Relaxed structures: Cc Cu2SiS3(010) on P63/mmc MoTe2(0001)

3 cells of Cu2SiS3(010) on 10 of MoTe2(0001), with [100] along [1-100]; the film is strained by −0.1% and −2.8% in the plane and +1.1% along its normal. The learned potential PET-MAD placed the film on the substrate, for up to three pairs of terminations. DFT then relaxed up to 6 Å on each side of the interface, with the rest of the substrate held and the rest of the film rigid, and the same atoms of each slab alone.

The interface (48 Cu, 40 Mo, 72 S, 24 Si and 80 Te atoms), relaxed in r2SCAN+rVV10:
264
Lattice="0 6.1415 0 -17.7291 0 0 0 0 64" pbc="T T F"
Te -15.961 1.024 7.381
Te -12.415 1.024 7.381
Te -8.87 1.024 7.381
Te -5.324 1.024 7.381
Te -1.778 1.024 7.381
Te -14.188 4.094 7.381
Te -10.642 4.094 7.381
Te -7.097 4.094 7.381
Te -3.551 4.094 7.381
Te -0.005 4.094 7.381
Mo -14.19 2.048 9.171
Mo -10.644 2.048 9.171
Mo -7.099 2.048 9.171
Mo -3.553 2.048 9.171
Mo -0.007 2.048 9.171
Mo -15.963 5.119 9.171
Mo -12.417 5.119 9.171
Mo -8.871 5.119 9.171
Mo -5.326 5.119 9.171
Mo -1.78 5.119 9.171
Te -15.962 1.024 10.965
Te -12.416 1.024 10.965
Te -8.87 1.024 10.965
Te -5.325 1.024 10.965
Te -1.779 1.024 10.965
Te -14.189 4.094 10.965
Te -10.643 4.094 10.965
Te -7.098 4.094 10.965
Te -3.552 4.094 10.965
Te -0.006 4.094 10.965
Te -14.183 2.047 14.443
Te -10.637 2.047 14.443
Te -7.092 2.047 14.443
Te -3.546 2.047 14.443
Te 0 2.047 14.443
Te -15.956 5.118 14.443
Te -12.41 5.118 14.443
Te -8.865 5.118 14.443
Te -5.319 5.118 14.443
Te -1.773 5.118 14.443
Mo -15.956 1.024 16.238
Mo -12.41 1.024 16.238
Mo -8.865 1.024 16.238
Mo -5.319 1.024 16.238
Mo -1.773 1.024 16.238
Mo -14.183 4.094 16.238
Mo -10.637 4.094 16.238
Mo -7.092 4.094 16.238
Mo -3.546 4.094 16.238
Mo 0 4.094 16.238
Te -14.183 2.047 18.033
Te -10.637 2.047 18.033
Te -7.092 2.047 18.033
Te -3.546 2.047 18.033
Te 0 2.047 18.033
Te -15.956 5.118 18.033
Te -12.41 5.118 18.033
Te -8.865 5.118 18.033
Te -5.319 5.118 18.033
Te -1.773 5.118 18.033
Te -15.956 1.024 21.562
Te -12.41 1.024 21.562
Te -8.865 1.024 21.562
Te -5.319 1.024 21.562
Te -1.773 1.024 21.562
Te -14.183 4.094 21.562
Te -10.637 4.094 21.562
Te -7.092 4.094 21.562
Te -3.546 4.094 21.562
Te 0 4.094 21.562
Mo -14.183 2.047 23.358
Mo -10.637 2.047 23.358
Mo -7.092 2.047 23.358
Mo -3.546 2.047 23.358
Mo 0 2.047 23.358
Mo -15.956 5.118 23.358
Mo -12.41 5.118 23.358
Mo -8.865 5.118 23.358
Mo -5.319 5.118 23.358
Mo -1.773 5.118 23.358
Te -15.956 1.024 25.153
Te -12.41 1.024 25.153
Te -8.865 1.024 25.153
Te -5.319 1.024 25.153
Te -1.773 1.024 25.153
Te -14.183 4.094 25.153
Te -10.637 4.094 25.153
Te -7.092 4.094 25.153
Te -3.546 4.094 25.153
Te 0 4.094 25.153
Te -17.697 2.047 28.611
Te -7.103 2.029 28.61
Te -3.538 2.04 28.57
Te -15.922 5.125 28.638
Te -8.879 5.107 28.632
Te -5.321 5.099 28.59
Te -1.756 5.115 28.581
Te -10.638 2.039 28.665
Te -14.164 2.051 28.661
Te -12.4 5.114 28.674
Mo -15.944 1.027 30.439
Mo -8.848 1.001 30.435
Mo -5.298 1.014 30.372
Mo -1.775 1.026 30.369
Mo -17.724 4.105 30.392
Mo -7.092 4.082 30.397
Mo -3.529 4.08 30.371
Mo -12.408 1.022 30.465
Mo -14.179 4.091 30.461
Mo -10.618 4.085 30.46
Te -10.611 2.024 32.24
Te -7.043 2.033 32.181
Te -3.538 2.039 32.172
Te -0.029 2.06 32.172
Te -15.983 5.115 32.225
Te -12.396 5.109 32.249
Te -8.827 5.101 32.24
Te -5.298 5.102 32.151
Te -1.775 5.134 32.164
Te -14.188 2.049 32.26
S -8.306 1.66 35.471
S -2.382 3.683 35.467
S -14.186 5.743 35.457
S -16.955 1.617 35.573
S -11.071 3.677 35.565
S -5.123 5.759 35.619
Cu -1.277 1.968 36.314
Cu -13.115 4.017 36.318
Cu -7.195 6.087 36.315
Si -10.136 2.015 36.384
Si -4.198 4.072 36.398
Si -16.009 6.102 36.391
Cu -1.73 4.554 37.449
Cu -13.56 0.451 37.456
S -11.198 0.602 37.509
Cu -7.647 2.516 37.458
S -5.287 2.671 37.511
S -17.093 4.689 37.5
Cu -4.499 0.493 37.616
Cu -16.318 2.493 37.569
Cu -10.416 4.55 37.554
S -2.229 0.627 37.809
S -14.054 2.671 37.809
S -8.149 4.731 37.799
Cu -10.434 1.537 39.425
Cu -4.519 3.585 39.434
Cu -16.345 5.624 39.424
S -8.163 1.628 39.528
Si -1.663 1.672 39.524
Si -13.486 3.718 39.523
S -2.248 3.673 39.526
S -14.074 5.718 39.53
Si -7.581 5.768 39.521
S -17.167 1.633 39.608
S -11.26 3.685 39.604
S -5.352 5.732 39.611
S -2.399 0.602 41.304
S -14.219 2.649 41.304
S -8.309 4.697 41.304
S -11.114 0.6 41.403
Si -4.614 0.652 41.407
S -5.204 2.647 41.403
Si -16.433 2.7 41.407
S -17.023 4.694 41.403
Si -10.523 4.747 41.407
Cu -13.374 0.527 41.452
Cu -7.465 2.575 41.452
Cu -1.555 4.622 41.452
S -17.027 1.658 43.121
S -11.117 3.706 43.121
S -5.207 5.753 43.121
Cu -1.551 1.56 43.19
Cu -13.371 3.607 43.19
Cu -7.461 5.654 43.19
Cu -10.418 1.559 43.331
Cu -4.508 3.606 43.331
Cu -16.328 5.653 43.331
S -8.162 1.659 43.394
S -2.252 3.706 43.394
S -14.071 5.753 43.394
Cu -4.508 0.523 45.064
S -2.248 0.598 45.115
Si -13.475 0.651 45.107
Cu -16.328 2.57 45.064
S -14.068 2.646 45.115
Si -7.565 2.699 45.107
Cu -10.418 4.617 45.064
S -8.158 4.693 45.115
Si -1.656 4.746 45.107
S -11.261 0.6 45.212
S -5.351 2.647 45.212
S -17.17 4.694 45.212
S -8.309 1.626 46.897
S -2.399 3.673 46.897
S -14.219 5.72 46.897
S -17.023 1.623 46.996
Cu -1.555 1.551 47.045
Si -10.523 1.676 46.999
Cu -13.374 3.598 47.045
S -11.114 3.67 46.996
Si -4.614 3.723 46.999
Cu -7.465 5.645 47.045
S -5.204 5.718 46.996
Si -16.433 5.77 46.999
S -11.117 0.635 48.714
S -5.207 2.682 48.714
S -17.027 4.729 48.714
Cu -13.371 0.536 48.783
Cu -7.461 2.583 48.783
Cu -1.551 4.631 48.783
Cu -4.508 0.535 48.923
Cu -16.328 2.583 48.923
Cu -10.418 4.63 48.923
S -2.252 0.635 48.986
S -14.071 2.682 48.986
S -8.162 4.73 48.986
Cu -10.418 1.547 50.657
S -8.158 1.622 50.708
Si -1.656 1.675 50.7
Cu -4.508 3.594 50.657
Si -13.475 3.722 50.7
S -2.248 3.669 50.708
Cu -16.328 5.641 50.657
S -14.068 5.716 50.708
Si -7.565 5.769 50.7
S -17.17 1.624 50.805
S -11.261 3.671 50.805
S -5.351 5.718 50.805
S -2.394 0.614 52.506
S -14.214 2.661 52.506
S -8.304 4.708 52.506
S -11.107 0.595 52.581
Si -4.617 0.639 52.601
S -5.198 2.642 52.581
Si -16.437 2.687 52.601
S -17.017 4.689 52.581
Si -10.527 4.734 52.601
Cu -13.375 0.524 52.652
Cu -7.466 2.571 52.652
Cu -1.556 4.618 52.652
S -17.03 1.637 54.3
S -11.12 3.684 54.3
S -5.211 5.731 54.3
Cu -1.585 1.475 54.53
Cu -13.405 3.522 54.53
Cu -7.495 5.569 54.53
Cu -10.568 1.474 54.636
S -8.2 1.662 54.588
Cu -4.659 3.521 54.636
S -2.291 3.709 54.588
Cu -16.478 5.568 54.636
S -14.11 5.756 54.588
Cu -4.239 0.976 55.724
Cu -16.058 3.024 55.724
Cu -10.149 5.071 55.724
Si -13.074 0.989 55.77
Si -7.164 3.036 55.77
Si -1.255 5.083 55.77
S -2.209 0.598 56.539
S -14.028 2.645 56.539
S -8.119 4.692 56.539
S -11.238 0.634 56.642
S -5.328 2.681 56.642
S -17.148 4.729 56.642

The strained slab of Cc Cu2SiS3(010) alone (48 Cu, 72 S and 24 Si atoms), relaxed in r2SCAN+rVV10:
144
Lattice="0 6.1415 0 -17.7291 0 0 0 0 34.56" pbc="T T F"
S -8.271 1.667 6.682
S -2.362 3.715 6.682
S -14.181 5.762 6.682
S -16.971 1.644 6.791
S -11.062 3.691 6.792
S -5.152 5.738 6.792
Si -10.107 2.028 7.576
Cu -1.278 2.004 7.585
Cu -13.098 4.051 7.585
Si -4.198 4.075 7.577
Si -16.017 6.122 7.576
Cu -7.188 6.098 7.585
Cu -13.519 0.463 8.683
S -11.162 0.637 8.736
Cu -7.609 2.51 8.683
S -5.252 2.684 8.736
Cu -1.699 4.557 8.683
S -17.072 4.731 8.736
Cu -4.513 0.478 8.79
Cu -16.332 2.526 8.79
Cu -10.422 4.573 8.791
S -2.239 0.627 9.037
S -14.059 2.674 9.037
S -8.149 4.722 9.037
Cu -10.419 1.55 10.674
S -8.148 1.633 10.749
Si -1.663 1.676 10.748
Cu -4.509 3.598 10.674
Si -13.482 3.723 10.748
S -2.239 3.68 10.749
Cu -16.328 5.645 10.674
S -14.058 5.727 10.749
Si -7.573 5.77 10.748
S -17.163 1.646 10.829
S -11.253 3.693 10.829
S -5.344 5.74 10.829
S -2.391 0.608 12.53
S -14.21 2.655 12.53
S -8.301 4.702 12.53
S -11.105 0.605 12.629
Si -4.605 0.658 12.633
Si -16.425 2.705 12.633
S -5.196 2.652 12.629
S -17.015 4.699 12.629
Si -10.515 4.752 12.633
Cu -13.366 0.533 12.678
Cu -7.457 2.58 12.678
Cu -1.547 4.627 12.678
S -17.018 1.664 14.347
S -11.109 3.711 14.347
S -5.199 5.758 14.347
Cu -1.543 1.565 14.416
Cu -13.363 3.612 14.416
Cu -7.453 5.66 14.416
Cu -10.41 1.564 14.557
S -8.153 1.664 14.62
Cu -4.5 3.611 14.557
S -2.244 3.711 14.62
Cu -16.32 5.659 14.557
S -14.063 5.759 14.62
Cu -4.5 0.528 16.29
S -2.24 0.604 16.341
Si -13.467 0.657 16.333
Cu -16.319 2.576 16.29
S -14.059 2.651 16.341
Si -7.557 2.704 16.333
Cu -10.41 4.623 16.29
S -8.15 4.698 16.341
Si -1.647 4.751 16.333
S -11.252 0.606 16.438
S -5.343 2.653 16.438
S -17.162 4.7 16.438
S -8.301 1.631 18.123
S -2.391 3.678 18.123
S -14.21 5.726 18.123
S -17.015 1.629 18.222
Si -10.515 1.681 18.226
S -11.105 3.676 18.222
Si -4.605 3.729 18.226
S -5.196 5.723 18.222
Si -16.425 5.776 18.226
Cu -1.547 1.556 18.271
Cu -13.366 3.603 18.271
Cu -7.457 5.651 18.271
S -11.109 0.64 19.94
S -5.199 2.687 19.94
S -17.018 4.734 19.94
Cu -13.363 0.542 20.009
Cu -7.453 2.589 20.009
Cu -1.543 4.636 20.009
Cu -4.5 0.541 20.149
Cu -16.32 2.588 20.149
Cu -10.41 4.635 20.149
S -2.244 0.641 20.212
S -14.063 2.688 20.212
S -8.153 4.735 20.212
Cu -10.41 1.552 21.883
S -8.15 1.627 21.934
Si -1.647 1.681 21.926
Cu -4.5 3.599 21.883
Si -13.467 3.728 21.926
S -2.24 3.675 21.934
Cu -16.319 5.646 21.883
S -14.059 5.722 21.934
Si -7.557 5.775 21.926
S -17.162 1.629 22.031
S -11.252 3.676 22.031
S -5.343 5.723 22.031
S -2.386 0.619 23.732
S -14.205 2.666 23.732
S -8.296 4.713 23.732
S -11.099 0.6 23.807
Si -4.609 0.645 23.827
S -5.189 2.647 23.807
Si -16.429 2.692 23.827
S -17.009 4.695 23.807
Si -10.519 4.739 23.827
Cu -13.367 0.529 23.878
Cu -7.457 2.576 23.878
Cu -1.548 4.624 23.878
S -17.022 1.642 25.526
S -11.112 3.689 25.526
S -5.202 5.736 25.526
Cu -1.577 1.48 25.757
S -8.192 1.667 25.814
Cu -13.396 3.527 25.757
S -2.282 3.714 25.814
Cu -7.487 5.574 25.757
S -14.102 5.761 25.814
Cu -10.56 1.479 25.863
Cu -4.65 3.526 25.863
Cu -16.47 5.573 25.863
Si -13.066 0.994 26.996
Cu -4.231 0.982 26.95
Cu -16.05 3.029 26.95
Si -7.156 3.042 26.996
Cu -10.14 5.076 26.95
Si -1.246 5.089 26.996
S -2.201 0.603 27.766
S -14.02 2.651 27.766
S -8.111 4.698 27.766
S -11.23 0.639 27.868
S -5.32 2.687 27.868
S -17.139 4.734 27.868
